Relaxed structures: Ca4Ir

In Ca4Ir, one Ir atom in 6 was replaced by Ni or Ru. All runs used one cell of 30 atoms, in which the atoms and the lattice relaxed.

Ca4Ir (I41/amd), relaxed in HSE06:
{"group": "I4_1/amd", "origin": 2, "cell": {"a": 9.077, "c": 8.29}, "sites": [["Ca", "16h", 0, 0.0531, 0.1906], ["Ir", "4a", 0, 0.25, 0.875]]}

Ni substituting for Ir in Ca4Ir (I41/amd), 1 in 6, relaxed in r2SCAN:
{"group": "I-4m2", "cell": {"a": 9.035, "c": 24.75}, "sites": [["Ca", "8i", 0, 0.1967, 0.9384], ["Ca", "8i", 0, 0.1972, 0.2714], ["Ca", "8i", 0, 0.2004, 0.6088], ["Ca", "8i", 0, 0.302, 0.8106], ["Ca", "8i", 0, 0.3027, 0.479], ["Ca", "8i", 0, 0.3038, 0.1442], ["Ir", "2c", 0, 0.5, 0.25], ["Ir", "4e", 0, 0, 0.1661], ["Ir", "4f", 0, 0.5, 0.5828], ["Ni", "2b", 0, 0, 0.5]]}

Ni substituting for Ir in Ca4Ir (I41/amd), 1 in 6, relaxed in PBEsol:
{"group": "I-4m2", "cell": {"a": 8.933, "c": 24.327}, "sites": [["Ca", "8i", 0, 0.1958, 0.9388], ["Ca", "8i", 0, 0.1963, 0.2717], ["Ca", "8i", 0, 0.1993, 0.6089], ["Ca", "8i", 0, 0.303, 0.8105], ["Ca", "8i", 0, 0.3031, 0.4787], ["Ca", "8i", 0, 0.3047, 0.1439], ["Ir", "2c", 0, 0.5, 0.25], ["Ir", "4e", 0, 0, 0.1661], ["Ir", "4f", 0, 0.5, 0.5826], ["Ni", "2b", 0, 0, 0.5]]}

Ni substituting for Ir in Ca4Ir (I41/amd), 1 in 6, relaxed in HSE06:
{"group": "I-4m2", "cell": {"a": 9.087, "c": 24.897}, "sites": [["Ca", "8i", 0, 0.1968, 0.9383], ["Ca", "8i", 0, 0.1975, 0.2713], ["Ca", "8i", 0, 0.2013, 0.6092], ["Ca", "8i", 0, 0.3016, 0.8107], ["Ca", "8i", 0, 0.3033, 0.4792], ["Ca", "8i", 0, 0.3036, 0.1442], ["Ir", "2c", 0, 0.5, 0.25], ["Ir", "4e", 0, 0, 0.1662], ["Ir", "4f", 0, 0.5, 0.5824], ["Ni", "2b", 0, 0, 0.5]]}

Ru substituting for Ir in Ca4Ir (I41/amd), 1 in 6, relaxed in r2SCAN:
{"group": "I-4m2", "cell": {"a": 9.037, "c": 24.729}, "sites": [["Ca", "8i", 0, 0.1967, 0.0614], ["Ca", "8i", 0, 0.1967, 0.3948], ["Ca", "8i", 0, 0.1989, 0.7282], ["Ca", "8i", 0, 0.3028, 0.1885], ["Ca", "8i", 0, 0.3032, 0.5217], ["Ca", "8i", 0, 0.3034, 0.8555], ["Ir", "2b", 0, 0, 0.5], ["Ir", "4e", 0, 0, 0.1655], ["Ir", "4f", 0, 0.5, 0.0834], ["Ru", "2d", 0, 0.5, 0.75]]}

Ru substituting for Ir in Ca4Ir (I41/amd), 1 in 6, relaxed in PBEsol:
{"group": "I-4m2", "cell": {"a": 8.936, "c": 24.307}, "sites": [["Ca", "8i", 0, 0.1954, 0.6056], ["Ca", "8i", 0, 0.1958, 0.272], ["Ca", "8i", 0, 0.1963, 0.9388], ["Ca", "8i", 0, 0.3021, 0.4779], ["Ca", "8i", 0, 0.3041, 0.1445], ["Ca", "8i", 0, 0.3043, 0.8111], ["Ir", "2c", 0, 0.5, 0.25], ["Ir", "4e", 0, 0, 0.1666], ["Ir", "4f", 0, 0.5, 0.5843], ["Ru", "2b", 0, 0, 0.5]]}

Ru substituting for Ir in Ca4Ir (I41/amd), 1 in 6, relaxed in HSE06:
{"group": "I-4m2", "cell": {"a": 9.078, "c": 24.898}, "sites": [["Ca", "8i", 0, 0.1965, 0.6052], ["Ca", "8i", 0, 0.1968, 0.2716], ["Ca", "8i", 0, 0.1972, 0.9384], ["Ca", "8i", 0, 0.3006, 0.4783], ["Ca", "8i", 0, 0.3031, 0.1449], ["Ca", "8i", 0, 0.3033, 0.8115], ["Ir", "2c", 0, 0.5, 0.25], ["Ir", "4e", 0, 0, 0.1665], ["Ir", "4f", 0, 0.5, 0.5846], ["Ru", "2b", 0, 0, 0.5]]}
